Relaxed surfaces of SrPb2O2Cl2 (C2/m)

Miller indices refer to the conventional cell with roughly a = 13.7 Å, b = 4.0 Å, c = 8.2 Å, beta = 125.1°. A slab's termination, or an adsorbate's site, needn't be the most stable one. Unless it was free, the lattice is the bulk crystal's, which may come from another functional.

A (001) slab (6 Cl, 6 O, 6 Pb and 3 Sr atoms), relaxed in r2SCAN+rVV10:
21
Lattice="3.8573 0 0 -1.9287 6.6861 0 0 0 32.0253" pbc="T T F"
Cl 0 5.96 7.628
Pb 1.929 3.256 8.089
O 0 2.386 9.105
Sr 0 0.007 9.593
O 1.929 4.307 10.068
Pb 0 3.466 11.1
Cl 1.929 0.637 11.626
Cl 1.929 4.367 13.983
Pb 0 1.503 14.506
O 1.929 0.663 15.534
Sr 0 4.978 16.013
O 0 2.607 16.491
Pb 1.929 1.767 17.52
Cl 1.929 5.589 18.043
Cl 0 2.633 20.399
Pb 0 6.49 20.926
O 1.929 5.649 21.958
Sr 1.929 3.263 22.433
O 1.929 0.884 22.921
Pb 0 0.014 23.936
Cl 0 3.996 24.397

A (001) slab (8 Cl, 8 O, 8 Pb and 4 Sr atoms), relaxed in r2SCAN+rVV10 with the first 10 atoms held:
28
Lattice="3.8573 0 0 -1.9287 6.6861 0 0 0 38.33" pbc="T T F"
O 1.929 0.662 15.537
Sr 0 4.978 16.013
O 0 2.608 16.488
Pb 1.929 1.771 17.505
Cl 1.929 5.59 18.021
Cl 0 2.658 20.31
Pb 0 6.477 20.825
O 1.929 5.64 21.842
Sr 1.929 3.27 22.317
O 1.929 0.9 22.793
Cl 0 5.966 7.621
Pb 1.929 3.263 8.085
O 0 2.393 9.099
Sr 0 0.014 9.588
O 1.929 4.313 10.064
Pb 0 3.472 11.094
Cl 1.929 0.646 11.621
Cl 1.929 4.358 13.981
Pb 0 1.502 14.502
Pb 0 0.06 23.828
Cl 0 3.891 24.349
Cl 1.929 0.916 26.709
Pb 1.929 4.776 27.236
O 0 3.935 28.266
Sr 0 1.548 28.742
O 1.929 5.856 29.231
Pb 0 4.985 30.245
Cl 1.929 2.282 30.709
